Relaxed surfaces of Fe9Te8 (Fm-3m)

Miller indices refer to the conventional cell with roughly a = 11.7 Å. A slab's termination, or an adsorbate's site, needn't be the most stable one. Unless it was free, the lattice is the bulk crystal's, which may come from another functional.

A (111) slab (36 Fe and 32 Te atoms), relaxed in r2SCAN:
68
Lattice="8.2035 0 0 0 14.3958 0 0 0 27.7424" pbc="T T F"
Te 1.997 8.509 8.393
Te 6.207 8.509 8.393
Te 0 12.149 8.395
Te 4.102 4.85 8.475
Te 0 4.868 8.513
Te 4.102 12.042 8.519
Te 2.104 1.292 8.617
Te 6.1 1.292 8.617
Fe 0 9.763 9.521
Fe 2.053 6.073 9.627
Fe 6.151 6.073 9.627
Fe 0 2.514 9.676
Fe 4.102 7.29 9.669
Fe 4.102 9.674 9.669
Fe 2.094 13.261 9.659
Fe 6.109 13.261 9.659
Fe 0 0.074 9.938
Fe 2.146 8.383 11.04
Fe 6.058 8.383 11.04
Fe 4.102 4.958 11.09
Fe 0 12.219 11.115
Fe 1.911 1.115 11.222
Fe 6.292 1.115 11.222
Fe 4.102 7.222 12.126
Te 0 9.673 12.112
Te 4.102 2.439 12.212
Te 1.852 5.947 12.227
Te 6.351 5.947 12.227
Te 0 2.609 12.33
Te 4.102 9.798 12.283
Te 2.223 13.079 12.3
Te 5.98 13.079 12.3
Fe 0 0.002 12.706
Fe 0 4.891 13.863
Fe 4.102 12.032 13.886
Fe 4.102 2.525 15.042
Te 1.879 3.844 15.448
Te 6.325 3.844 15.448
Te 4.102 14.314 15.42
Te 0 0.088 15.536
Te 0 7.125 15.466
Te 2.25 10.976 15.522
Te 5.954 10.976 15.522
Te 4.102 7.25 15.636
Fe 0 9.701 15.624
Fe 2.19 1.412 16.527
Fe 6.014 1.412 16.527
Fe 4.102 4.704 16.634
Fe 1.956 8.54 16.709
Fe 6.247 8.54 16.709
Fe 0 11.965 16.659
Fe 4.102 2.453 17.811
Fe 4.102 0.012 18.074
Fe 2.008 3.661 18.09
Fe 6.196 3.661 18.09
Fe 0 7.25 18.08
Fe 0 9.633 18.081
Fe 2.049 10.849 18.123
Fe 6.154 10.849 18.123
Fe 4.102 7.16 18.228
Te 1.998 1.234 19.132
Te 6.206 1.234 19.132
Te 0 4.88 19.23
Te 4.102 12.054 19.238
Te 0 12.073 19.275
Te 4.102 4.774 19.354
Te 2.105 8.414 19.357
Te 6.099 8.414 19.357

A (111) slab (36 Fe and 32 Te atoms), relaxed in r2SCAN with the first 28 atoms held:
68
Lattice="8.2035 0 0 0 14.3958 0 0 0 26.6818" pbc="T T F"
Fe 4.102 0.349 11.283
Fe 2.22 3.625 11.264
Fe 5.983 3.625 11.264
Fe 0 7.547 11.283
Fe 1.882 10.822 11.264
Fe 6.322 10.822 11.264
Te 0 4.953 12.186
Te 4.102 12.151 12.186
Te 1.875 1.254 12.331
Te 6.329 1.254 12.331
Te 4.102 5.121 12.302
Te 2.227 8.452 12.331
Te 5.976 8.452 12.331
Te 0 12.319 12.302
Fe 4.102 2.552 12.811
Fe 0 9.75 12.811
Fe 0 0.186 13.871
Fe 4.102 7.384 13.871
Fe 0 5.017 14.932
Fe 4.102 12.215 14.932
Te 0 2.448 15.44
Te 2.227 6.315 15.412
Te 5.976 6.315 15.412
Te 4.102 9.646 15.44
Te 1.875 13.513 15.412
Te 6.329 13.513 15.412
Te 4.102 2.616 15.557
Te 0 9.814 15.557
Te 0 0.16 8.545
Te 4.102 0.271 8.467
Te 4.102 7.358 8.545
Te 0 7.469 8.467
Te 2.007 3.792 8.571
Te 6.197 3.792 8.571
Te 2.095 10.99 8.571
Te 6.109 10.99 8.571
Fe 0 5.106 9.609
Fe 4.102 12.304 9.609
Fe 2.006 1.357 9.715
Fe 6.198 1.357 9.715
Fe 4.102 5.009 9.681
Fe 2.096 8.555 9.715
Fe 6.107 8.555 9.715
Fe 0 12.207 9.68
Fe 4.102 2.57 10.034
Fe 0 9.768 10.034
Fe 4.102 0.002 16.502
Fe 1.899 3.936 16.532
Fe 6.305 3.936 16.532
Fe 0 7.2 16.502
Fe 2.203 11.134 16.532
Fe 6 11.134 16.532
Fe 0 5.012 17.806
Fe 4.102 12.21 17.806
Fe 0 2.591 18.096
Fe 2.084 6.217 18.059
Fe 6.12 6.217 18.059
Fe 4.102 9.789 18.096
Fe 2.018 13.415 18.059
Fe 6.185 13.415 18.059
Te 4.102 0.231 19.115
Te 2.1 3.814 19.142
Te 6.104 3.814 19.142
Te 0 7.428 19.115
Te 2.002 11.012 19.142
Te 6.201 11.012 19.142
Te 0 0.225 19.188
Te 4.102 7.423 19.188
